Relaxed structures from a DFT study of an adlayer of iPr-dad on Si-terminated CoSi2(111)

They can include metastable forms and reference structures, such as a clean host or a free molecule. Learned potentials proposed many of the starting structures, and made any amorphous part.

A slab (C16Co48H32N4Si96), relaxed in rev-vdW-DF2 with the first 72 atoms held:
196
Lattice="13.1029 0 0 -6.5515 11.3475 0 0 0 32.5" pbc="T T F"
Si 4.368 0 6
Si 10.919 0 6
Si 1.092 1.891 6
Si 7.643 1.891 6
Si -2.184 3.783 6
Si 4.368 3.783 6
Si 1.092 5.674 6
Si 7.643 5.674 6
Si -2.184 7.565 6
Si 4.368 7.565 6
Si -5.46 9.456 6
Si 1.092 9.456 6
Co 2.184 0 6.772
Co 8.735 0 6.772
Co -1.092 1.891 6.772
Co 5.46 1.891 6.772
Co 2.184 3.783 6.772
Co 8.735 3.783 6.772
Co -1.092 5.674 6.772
Co 5.459 5.674 6.772
Co -4.368 7.565 6.772
Co 2.184 7.565 6.772
Co -1.092 9.456 6.772
Co 5.459 9.456 6.772
Si 0 0 7.544
Si 6.551 0 7.544
Si 3.276 1.891 7.544
Si 9.827 1.891 7.544
Si 0 3.783 7.544
Si 6.551 3.783 7.544
Si -3.276 5.674 7.544
Si 3.276 5.674 7.544
Si 0 7.565 7.544
Si 6.551 7.565 7.544
Si -3.276 9.456 7.544
Si 3.276 9.456 7.544
Si 2.184 0 9.088
Si 8.735 0 9.088
Si -1.092 1.891 9.088
Si 5.46 1.891 9.088
Si 2.184 3.783 9.088
Si 8.735 3.783 9.088
Si -1.092 5.674 9.088
Si 5.459 5.674 9.088
Si -4.368 7.565 9.088
Si 2.184 7.565 9.088
Si -1.092 9.456 9.088
Si 5.459 9.456 9.088
Co 0 0 9.861
Co 6.551 0 9.861
Co 3.276 1.891 9.861
Co 9.827 1.891 9.861
Co 0 3.783 9.861
Co 6.551 3.783 9.861
Co -3.276 5.674 9.861
Co 3.276 5.674 9.861
Co 0 7.565 9.861
Co 6.551 7.565 9.861
Co -3.276 9.456 9.861
Co 3.276 9.456 9.861
Si 4.368 0 10.633
Si 10.919 0 10.633
Si 1.092 1.891 10.633
Si 7.643 1.891 10.633
Si -2.184 3.783 10.633
Si 4.368 3.783 10.633
Si 1.092 5.674 10.633
Si 7.643 5.674 10.633
Si -2.184 7.565 10.633
Si 4.368 7.565 10.633
Si -5.46 9.456 10.633
Si 1.092 9.456 10.633
Si 6.54 0.026 12.183
Si 3.271 1.889 12.178
Si 9.846 1.898 12.187
Si -0.009 3.777 12.188
Si 6.552 3.783 12.174
Si -3.266 5.667 12.173
Si 3.264 5.7 12.183
Si -0.005 7.563 12.178
Si 6.57 7.571 12.186
Si -3.285 9.45 12.188
Si 3.276 9.457 12.174
Si -6.542 11.341 12.173
Co 1.101 1.871 12.945
Co 4.359 3.791 12.9
Co 7.659 5.652 12.935
Co -2.175 7.545 12.945
Co 1.083 9.465 12.901
Co 4.383 11.326 12.935
Co 4.346 0.003 12.951
Co 7.659 1.919 12.952
Co -2.189 3.8 12.993
Co 1.07 5.677 12.951
Co 4.383 7.593 12.952
Co -5.464 9.474 12.993
Si 8.733 0.007 13.664
Si -1.089 1.884 13.683
Si 5.456 1.904 13.685
Si 2.178 3.784 13.685
Si 5.457 5.681 13.665
Si -4.364 7.558 13.683
Si 2.18 7.578 13.685
Si -1.098 9.458 13.685
Si 2.186 0 13.79
Si 8.746 3.785 13.791
Si -1.09 5.674 13.79
Si 5.47 9.459 13.791
Si 1.093 1.875 15.242
Si 4.364 3.804 15.185
Si 7.639 5.628 15.219
Si -2.183 7.549 15.242
Si 1.088 9.478 15.185
Si 4.363 11.302 15.219
Si 4.346 0.016 15.256
Si 7.66 1.924 15.257
Si 10.896 3.813 15.302
Si 1.071 5.69 15.256
Si 4.385 7.597 15.256
Si 7.62 9.487 15.302
Co 8.722 0.018 15.956
Co 5.473 1.902 15.98
Co 11.989 1.899 15.965
Co 2.185 3.788 15.986
Co 5.446 5.692 15.956
Co 2.198 7.576 15.979
Co 8.713 7.573 15.966
Co -1.091 9.462 15.986
Co 2.191 0.026 16.203
Co 8.739 3.822 16.222
Co -1.085 5.7 16.202
Co 5.463 9.496 16.222
Si 3.344 1.973 16.623
Si 0.038 3.743 16.607
Si 6.459 3.821 16.628
Si 3.274 5.669 16.649
Si 0.069 7.646 16.622
Si -3.238 9.417 16.607
Si 3.183 9.495 16.628
Si -0.002 11.343 16.649
Si 13.006 0.088 16.731
Si 9.852 1.812 16.664
Si 9.73 5.762 16.731
Si 6.575 7.486 16.664
N 9.317 2.882 18.07
N -2.19 5.664 18.114
N 6.04 8.556 18.07
N -5.467 11.337 18.115
H 7.437 2.007 18.308
H 4.16 7.683 18.307
H 1.087 2.057 18.39
H -2.183 7.731 18.388
C 10.443 3.311 18.833
C -1.979 4.466 18.829
C 7.166 8.984 18.833
C -5.255 10.139 18.829
C 1.194 1.173 19.039
C 8.23 2.37 18.983
C -2.078 6.848 19.038
C 4.952 8.044 18.982
H 3.384 1.039 19.092
H 0.111 6.707 19.093
H 9.14 0.406 19.222
H 7.393 4.364 19.205
H 5.857 6.079 19.221
H 4.12 10.041 19.204
H 12.184 1.025 19.509
H 10.835 2.553 19.514
H -1.112 4.498 19.496
H 8.911 6.705 19.506
H 7.558 8.227 19.515
H -4.389 10.171 19.497
C 8.672 1.184 19.843
C 2.539 1.263 19.762
C 7.676 3.506 19.834
C -0.734 6.935 19.762
C 5.393 6.858 19.842
C 4.399 9.182 19.833
C 0.037 1.151 20.037
C -3.236 6.829 20.035
H 2.675 2.29 20.133
H -0.596 7.963 20.131
H 7.781 0.739 20.313
H 4.502 6.415 20.314
H 6.779 3.168 20.375
H 3.5 8.845 20.372
H 2.591 0.586 20.629
H 0.008 2.095 20.604
H 8.42 3.848 20.57
H -0.685 6.259 20.63
H 6.084 7.149 20.648
H -3.263 7.774 20.601
H 5.142 9.521 20.572
H 9.361 1.477 20.651
H 0.148 0.323 20.754
H -3.128 6.001 20.752

A slab (C16Co48H32N4Si96), relaxed in rev-vdW-DF2 with the first 72 atoms held:
196
Lattice="13.1029 0 0 -6.5515 11.3475 0 0 0 32.5" pbc="T T F"
Si 4.368 0 6
Si 10.919 0 6
Si 1.092 1.891 6
Si 7.643 1.891 6
Si -2.184 3.783 6
Si 4.368 3.783 6
Si 1.092 5.674 6
Si 7.643 5.674 6
Si -2.184 7.565 6
Si 4.368 7.565 6
Si -5.46 9.456 6
Si 1.092 9.456 6
Co 2.184 0 6.772
Co 8.735 0 6.772
Co -1.092 1.891 6.772
Co 5.46 1.891 6.772
Co 2.184 3.783 6.772
Co 8.735 3.783 6.772
Co -1.092 5.674 6.772
Co 5.459 5.674 6.772
Co -4.368 7.565 6.772
Co 2.184 7.565 6.772
Co -1.092 9.456 6.772
Co 5.459 9.456 6.772
Si 0 0 7.544
Si 6.551 0 7.544
Si 3.276 1.891 7.544
Si 9.827 1.891 7.544
Si 0 3.783 7.544
Si 6.551 3.783 7.544
Si -3.276 5.674 7.544
Si 3.276 5.674 7.544
Si 0 7.565 7.544
Si 6.551 7.565 7.544
Si -3.276 9.456 7.544
Si 3.276 9.456 7.544
Si 2.184 0 9.088
Si 8.735 0 9.088
Si -1.092 1.891 9.088
Si 5.46 1.891 9.088
Si 2.184 3.783 9.088
Si 8.735 3.783 9.088
Si -1.092 5.674 9.088
Si 5.459 5.674 9.088
Si -4.368 7.565 9.088
Si 2.184 7.565 9.088
Si -1.092 9.456 9.088
Si 5.459 9.456 9.088
Co 0 0 9.861
Co 6.551 0 9.861
Co 3.276 1.891 9.861
Co 9.827 1.891 9.861
Co 0 3.783 9.861
Co 6.551 3.783 9.861
Co -3.276 5.674 9.861
Co 3.276 5.674 9.861
Co 0 7.565 9.861
Co 6.551 7.565 9.861
Co -3.276 9.456 9.861
Co 3.276 9.456 9.861
Si 4.368 0 10.633
Si 10.919 0 10.633
Si 1.092 1.891 10.633
Si 7.643 1.891 10.633
Si -2.184 3.783 10.633
Si 4.368 3.783 10.633
Si 1.092 5.674 10.633
Si 7.643 5.674 10.633
Si -2.184 7.565 10.633
Si 4.368 7.565 10.633
Si -5.46 9.456 10.633
Si 1.092 9.456 10.633
Si 6.546 0.004 12.175
Si 13.098 0.004 12.175
Si 3.26 1.89 12.187
Si 9.811 1.89 12.187
Si -0.006 3.777 12.175
Si 6.546 3.777 12.175
Si -3.266 5.655 12.183
Si 3.285 5.655 12.183
Si 0.002 7.564 12.178
Si 6.554 7.564 12.178
Si -3.262 9.477 12.181
Si 3.289 9.477 12.181
Co 1.095 5.669 12.934
Co 7.647 5.669 12.934
Co -2.187 7.565 12.915
Co 4.364 7.565 12.915
Co -5.453 9.46 12.925
Co 1.099 9.46 12.925
Co 4.378 0.028 12.969
Co 10.93 0.028 12.969
Co 1.062 1.889 12.969
Co 7.613 1.889 12.969
Co 4.375 3.756 12.969
Co 10.926 3.756 12.969
Si 2.179 0.005 13.683
Si 8.73 0.005 13.683
Si 2.176 3.777 13.668
Si 8.728 3.777 13.668
Si -1.087 5.671 13.688
Si 5.465 5.671 13.688
Si -4.357 7.561 13.688
Si 2.194 7.561 13.688
Si -1.088 9.458 13.681
Si 5.464 9.458 13.681
Si -1.093 1.897 13.813
Si 5.458 1.897 13.813
Si -2.177 7.569 15.217
Si 4.374 7.569 15.217
Si -5.434 9.422 15.211
Si 1.118 9.422 15.211
Si 4.394 0.011 15.279
Si 10.945 0.011 15.279
Si 1.063 1.908 15.283
Si 7.614 1.908 15.283
Si -2.139 3.766 15.291
Si 4.412 3.766 15.291
Si 1.091 5.688 15.252
Si 7.642 5.688 15.252
Co 2.201 3.807 15.927
Co 8.752 3.806 15.927
Co -1.082 5.686 15.981
Co 5.47 5.686 15.981
Co -4.354 7.566 15.996
Co 2.197 7.566 15.996
Co -1.083 9.454 15.976
Co 5.469 9.454 15.976
Co -4.372 11.343 15.968
Co 2.18 11.343 15.968
Co -1.062 1.918 16.242
Co 5.489 1.918 16.241
Si 3.22 1.907 16.589
Si 9.772 1.907 16.59
Si -3.242 5.7 16.632
Si 3.31 5.7 16.632
Si 0.001 7.584 16.643
Si 6.552 7.584 16.643
Si -3.27 9.447 16.648
Si 3.281 9.447 16.648
Si 0.042 11.248 16.671
Si 6.593 11.248 16.671
Si 0 3.874 16.805
Si 6.552 3.874 16.805
N -0.445 0.945 18.078
N 6.106 0.945 18.078
H 4.221 0.076 18.326
H 10.774 0.076 18.327
N 0.491 3.848 18.536
N 7.042 3.848 18.536
H 0.75 5.906 18.479
H 7.302 5.906 18.479
C 0.674 1.419 18.848
C 7.225 1.419 18.849
C 5.016 0.446 18.997
C 11.568 0.445 18.997
C 0.99 2.706 19.114
C 7.541 2.706 19.114
H 4.141 2.429 19.212
H 10.694 2.429 19.213
H -0.618 9.83 19.247
H 5.934 9.83 19.247
C 0.667 5.132 19.262
C 7.218 5.132 19.261
H 1.259 0.648 19.355
H 7.81 0.647 19.356
H -1.47 5.457 19.434
H 5.081 5.457 19.432
H 2.821 4.893 19.525
H 9.372 4.893 19.527
C 4.459 1.584 19.844
C 11.012 1.584 19.844
H 1.799 2.849 19.835
H 8.35 2.849 19.836
C -1.073 10.621 19.864
C 5.48 10.62 19.864
C 1.939 5.211 20.103
C 8.49 5.211 20.103
C -0.585 5.432 20.086
C 5.966 5.433 20.084
H 3.59 1.225 20.416
H 10.143 1.225 20.416
H 2.096 6.258 20.401
H 8.646 6.258 20.401
H -1.947 10.185 20.373
H 4.606 10.185 20.374
H 5.214 1.95 20.555
H 11.767 1.951 20.555
H -0.494 6.413 20.579
H 6.056 6.414 20.578
H -0.356 10.938 20.636
H 6.197 10.937 20.636
H -0.735 4.662 20.86
H 5.815 4.663 20.859
H 1.879 4.608 21.023
H 8.429 4.609 21.023

A slab (C16Co48H32N4Si96), relaxed in rev-vdW-DF2 with the first 72 atoms held:
196
Lattice="13.1029 0 0 -6.5515 11.3475 0 0 0 32.5" pbc="T T F"
Si 4.368 0 6
Si 10.919 0 6
Si 1.092 1.891 6
Si 7.643 1.891 6
Si -2.184 3.783 6
Si 4.368 3.783 6
Si 1.092 5.674 6
Si 7.643 5.674 6
Si -2.184 7.565 6
Si 4.368 7.565 6
Si -5.46 9.456 6
Si 1.092 9.456 6
Co 2.184 0 6.772
Co 8.735 0 6.772
Co -1.092 1.891 6.772
Co 5.46 1.891 6.772
Co 2.184 3.783 6.772
Co 8.735 3.783 6.772
Co -1.092 5.674 6.772
Co 5.459 5.674 6.772
Co -4.368 7.565 6.772
Co 2.184 7.565 6.772
Co -1.092 9.456 6.772
Co 5.459 9.456 6.772
Si 0 0 7.544
Si 6.551 0 7.544
Si 3.276 1.891 7.544
Si 9.827 1.891 7.544
Si 0 3.783 7.544
Si 6.551 3.783 7.544
Si -3.276 5.674 7.544
Si 3.276 5.674 7.544
Si 0 7.565 7.544
Si 6.551 7.565 7.544
Si -3.276 9.456 7.544
Si 3.276 9.456 7.544
Si 2.184 0 9.088
Si 8.735 0 9.088
Si -1.092 1.891 9.088
Si 5.46 1.891 9.088
Si 2.184 3.783 9.088
Si 8.735 3.783 9.088
Si -1.092 5.674 9.088
Si 5.459 5.674 9.088
Si -4.368 7.565 9.088
Si 2.184 7.565 9.088
Si -1.092 9.456 9.088
Si 5.459 9.456 9.088
Co 0 0 9.861
Co 6.551 0 9.861
Co 3.276 1.891 9.861
Co 9.827 1.891 9.861
Co 0 3.783 9.861
Co 6.551 3.783 9.861
Co -3.276 5.674 9.861
Co 3.276 5.674 9.861
Co 0 7.565 9.861
Co 6.551 7.565 9.861
Co -3.276 9.456 9.861
Co 3.276 9.456 9.861
Si 4.368 0 10.633
Si 10.919 0 10.633
Si 1.092 1.891 10.633
Si 7.643 1.891 10.633
Si -2.184 3.783 10.633
Si 4.368 3.783 10.633
Si 1.092 5.674 10.633
Si 7.643 5.674 10.633
Si -2.184 7.565 10.633
Si 4.368 7.565 10.633
Si -5.46 9.456 10.633
Si 1.092 9.456 10.633
Si 0.014 0.021 12.181
Si 6.565 0.021 12.181
Si 3.271 1.895 12.175
Si 9.822 1.895 12.175
Si -0.016 3.782 12.187
Si 6.536 3.782 12.187
Si 3.27 5.668 12.175
Si 9.822 5.668 12.175
Si 0.01 7.546 12.184
Si 6.561 7.546 12.184
Si -3.273 9.455 12.179
Si 3.278 9.455 12.179
Co 4.375 0.004 12.925
Co 10.926 0.004 12.925
Co -2.18 7.561 12.934
Co 4.371 7.561 12.934
Co 1.089 9.456 12.916
Co 7.64 9.456 12.916
Co 1.103 1.92 12.97
Co 7.654 1.92 12.97
Co 4.338 3.78 12.969
Co 10.889 3.78 12.969
Co 1.099 5.648 12.969
Co 7.651 5.648 12.969
Si 2.188 0.002 13.681
Si 8.74 0.002 13.681
Si 5.455 1.897 13.683
Si 12.006 1.897 13.683
Si -1.099 5.668 13.668
Si 5.452 5.668 13.668
Si -4.362 7.562 13.689
Si 2.189 7.562 13.689
Si -1.081 9.452 13.689
Si 5.47 9.452 13.689
Si 2.183 3.789 13.814
Si 8.734 3.789 13.814
Si -5.453 9.461 15.218
Si 1.099 9.461 15.218
Si -2.158 11.314 15.212
Si 4.394 11.314 15.212
Si 1.119 1.903 15.279
Si 7.67 1.903 15.279
Si 4.339 3.8 15.283
Si 10.89 3.8 15.283
Si 1.137 5.658 15.291
Si 7.689 5.658 15.291
Si -2.185 7.58 15.252
Si 4.367 7.58 15.252
Co -1.075 5.698 15.928
Co 5.477 5.698 15.927
Co 5.456 1.887 15.968
Co 12.007 1.887 15.968
Co -4.357 7.577 15.982
Co 2.194 7.577 15.982
Co -1.078 9.457 15.996
Co 5.474 9.457 15.997
Co -4.358 11.346 15.976
Co 2.194 11.346 15.976
Co 2.214 3.81 16.243
Co 8.766 3.81 16.242
Si -0.055 3.799 16.59
Si 6.497 3.799 16.59
Si 0.034 7.592 16.634
Si 6.585 7.592 16.634
Si -3.274 9.475 16.644
Si 3.277 9.475 16.644
Si -6.546 11.339 16.649
Si 0.006 11.339 16.648
Si 3.318 1.792 16.672
Si 9.87 1.792 16.672
Si -3.275 5.766 16.808
Si 3.277 5.766 16.808
N 2.832 2.837 18.079
N 9.384 2.837 18.079
H 0.947 1.97 18.329
H 7.498 1.97 18.328
N -2.788 5.739 18.539
N 3.764 5.739 18.539
H -2.539 7.8 18.488
H 4.015 7.799 18.488
C 3.952 3.31 18.849
C 10.503 3.311 18.849
C 1.741 2.339 18.998
C 8.293 2.34 18.998
C -2.286 4.599 19.116
C 4.266 4.598 19.116
H 0.87 4.324 19.211
H 7.421 4.324 19.211
H 2.656 0.376 19.251
H 9.208 0.376 19.251
C -2.618 7.022 19.268
C 3.935 7.022 19.268
H 4.539 2.539 19.354
H 11.091 2.54 19.354
H 1.796 7.338 19.439
H 8.346 7.336 19.442
H -0.463 6.794 19.532
H 6.089 6.792 19.534
C 1.186 3.48 19.844
C 7.738 3.48 19.844
H -1.476 4.742 19.836
H 5.076 4.742 19.836
C 2.203 1.168 19.867
C 8.755 1.168 19.867
C -1.347 7.105 20.11
C 5.205 7.104 20.111
C -3.871 7.314 20.094
C 2.681 7.316 20.092
H 1.329 0.735 20.379
H 7.881 0.735 20.379
H 0.316 3.123 20.417
H 6.868 3.122 20.416
H -1.196 8.152 20.412
H 5.357 8.151 20.413
H 2.921 1.485 20.638
H 9.473 1.485 20.638
H 1.942 3.846 20.555
H 8.494 3.846 20.555
H -3.786 8.295 20.589
H 2.767 8.296 20.587
H 2.533 6.545 20.865
H 9.085 6.542 20.866
H -1.404 6.499 21.028
H 5.146 6.498 21.029

A slab (C24Co48H48N6Si96), relaxed in rev-vdW-DF2 with the first 72 atoms held:
222
Lattice="13.1029 0 0 -6.5515 11.3475 0 0 0 32.5" pbc="T T F"
Si 4.368 0 6
Si 10.919 0 6
Si 1.092 1.891 6
Si 7.643 1.891 6
Si -2.184 3.783 6
Si 4.368 3.783 6
Si 1.092 5.674 6
Si 7.643 5.674 6
Si -2.184 7.565 6
Si 4.368 7.565 6
Si -5.46 9.456 6
Si 1.092 9.456 6
Co 2.184 0 6.772
Co 8.735 0 6.772
Co -1.092 1.891 6.772
Co 5.46 1.891 6.772
Co 2.184 3.783 6.772
Co 8.735 3.783 6.772
Co -1.092 5.674 6.772
Co 5.459 5.674 6.772
Co -4.368 7.565 6.772
Co 2.184 7.565 6.772
Co -1.092 9.456 6.772
Co 5.459 9.456 6.772
Si 0 0 7.544
Si 6.551 0 7.544
Si 3.276 1.891 7.544
Si 9.827 1.891 7.544
Si 0 3.783 7.544
Si 6.551 3.783 7.544
Si -3.276 5.674 7.544
Si 3.276 5.674 7.544
Si 0 7.565 7.544
Si 6.551 7.565 7.544
Si -3.276 9.456 7.544
Si 3.276 9.456 7.544
Si 2.184 0 9.088
Si 8.735 0 9.088
Si -1.092 1.891 9.088
Si 5.46 1.891 9.088
Si 2.184 3.783 9.088
Si 8.735 3.783 9.088
Si -1.092 5.674 9.088
Si 5.459 5.674 9.088
Si -4.368 7.565 9.088
Si 2.184 7.565 9.088
Si -1.092 9.456 9.088
Si 5.459 9.456 9.088
Co 0 0 9.861
Co 6.551 0 9.861
Co 3.276 1.891 9.861
Co 9.827 1.891 9.861
Co 0 3.783 9.861
Co 6.551 3.783 9.861
Co -3.276 5.674 9.861
Co 3.276 5.674 9.861
Co 0 7.565 9.861
Co 6.551 7.565 9.861
Co -3.276 9.456 9.861
Co 3.276 9.456 9.861
Si 4.368 0 10.633
Si 10.919 0 10.633
Si 1.092 1.891 10.633
Si 7.643 1.891 10.633
Si -2.184 3.783 10.633
Si 4.368 3.783 10.633
Si 1.092 5.674 10.633
Si 7.643 5.674 10.633
Si -2.184 7.565 10.633
Si 4.368 7.565 10.633
Si -5.46 9.456 10.633
Si 1.092 9.456 10.633
Si 6.545 0.013 12.17
Si 3.272 1.888 12.177
Si 9.798 1.9 12.18
Si -0.005 3.78 12.163
Si 6.56 3.799 12.176
Si -3.261 5.668 12.186
Si 3.28 5.653 12.177
Si -0.027 7.57 12.184
Si 6.571 7.564 12.166
Si -3.261 9.47 12.178
Si 3.283 9.473 12.176
Si -6.534 11.322 12.168
Co 10.938 0.032 12.942
Co 1.069 1.883 12.937
Co 10.93 3.759 12.947
Co 1.083 5.675 12.926
Co 4.369 7.555 12.908
Co 1.085 9.463 12.92
Co 4.385 0.026 12.976
Co 7.601 1.904 12.992
Co 4.382 3.756 12.962
Co 7.667 5.691 12.966
Co -2.209 7.574 12.975
Co -5.428 9.425 13.009
Si 2.192 0.004 13.638
Si 8.732 0.008 13.631
Si 2.179 3.776 13.632
Si 5.472 5.673 13.649
Si 5.463 9.452 13.616
Si 8.737 3.785 13.672
Si -1.098 5.673 13.689
Si 2.181 7.568 13.656
Si -1.095 9.467 13.696
Si -1.083 1.9 13.757
Si 5.451 1.897 13.826
Si -4.352 7.549 13.824
Si 10.964 0.061 15.241
Si 1.048 1.902 15.218
Si -2.113 3.738 15.244
Si 1.086 5.703 15.241
Si 4.351 7.572 15.199
Si 1.098 9.467 15.219
Si 4.419 0.021 15.3
Si 7.561 1.901 15.334
Si 4.409 3.771 15.28
Si 7.652 5.704 15.285
Si -2.215 7.603 15.308
Si -5.394 9.34 15.348
Co 8.777 0.02 15.883
Co 2.18 3.804 15.884
Co 8.756 3.778 15.936
Co 5.463 5.681 15.914
Co 5.455 9.486 15.866
Co -4.365 11.32 15.89
Co -1.073 5.697 15.98
Co 2.182 7.587 15.955
Co -1.077 9.488 15.99
Co -1.027 1.937 16.209
Co 5.384 1.901 16.315
Co 8.746 7.483 16.298
Si 3.125 1.89 16.496
Si 3.294 9.477 16.517
Si 9.8 1.91 16.585
Si -3.182 5.549 16.571
Si 3.282 5.695 16.557
Si 0.013 7.599 16.635
Si 6.601 11.255 16.595
Si 6.414 7.617 16.704
Si 0.01 3.898 16.806
Si 6.642 3.86 16.765
Si -3.246 9.525 16.815
Si 0.132 11.309 16.755
N -0.31 0.977 18.017
C 5.446 1.152 18.336
C 5.328 2.569 18.316
C 7.991 7.105 18.293
C -3.841 7.732 18.321
H 10.961 0.065 18.44
H 8.031 6.014 18.446
N 6.654 0.404 18.476
H 4.495 0.625 18.533
N 6.385 3.502 18.453
N 6.711 7.718 18.452
N -3.564 9.108 18.512
H 4.314 2.948 18.553
N 0.478 3.854 18.551
H -3.017 7.042 18.572
H 3.877 7.444 18.553
C 0.863 1.452 18.701
H 0.376 5.919 18.654
H 2.014 9.815 18.784
C 11.758 0.553 19.03
C 1.111 2.739 19.038
H 1.535 0.685 19.088
H 10.85 2.529 19.07
H 5.684 6.048 19.244
H 8.984 3.475 19.327
C 0.518 5.088 19.368
H 2.698 5.213 19.401
C 4.446 7.761 19.439
H 4.509 8.854 19.424
H -0.35 9.897 19.381
C 5.826 7.121 19.479
H 6.303 10.074 19.53
H -2.29 10.364 19.533
H -1.313 8.016 19.619
C 0.251 10.796 19.599
H 1.967 2.904 19.705
H 7.169 4.948 19.716
C 1.7 10.337 19.7
C 11.201 1.757 19.768
C 6.922 3.879 19.769
H -1.613 5.02 19.822
C -2.92 9.501 19.78
H 8.111 2.067 19.943
H 2.374 11.192 19.857
C 5.78 10.902 20.033
C 8.229 3.152 20.057
C 1.845 5.317 20.09
H 3.874 7.458 20.329
H 10.362 1.448 20.407
H -1.128 2.197 20.412
C -0.652 5.101 20.354
C -2.034 8.396 20.36
H 1.854 6.343 20.485
H 1.813 9.635 20.542
H -4.522 10.802 20.485
H 4.959 10.491 20.639
H 13.026 0.053 20.724
H 4.984 4.346 20.652
H -2.642 7.549 20.714
C -3.936 9.944 20.832
C 6.338 0.042 20.928
H 5.304 0.417 20.883
C 5.867 3.721 20.862
H 1.984 4.633 20.943
H -0.648 6.034 20.936
H 7.485 6.869 20.893
C 6.453 7.254 20.867
H 5.531 2.68 20.959
H 8.6 3.383 21.071
H -0.572 4.258 21.058
H -4.632 9.128 21.069
H 6.989 0.87 21.241
H 6.471 8.307 21.182
H -1.476 8.782 21.225
H 5.862 6.687 21.602
H -0.171 10.617 21.71
H 6.286 4.033 21.83
H -3.417 10.233 21.76
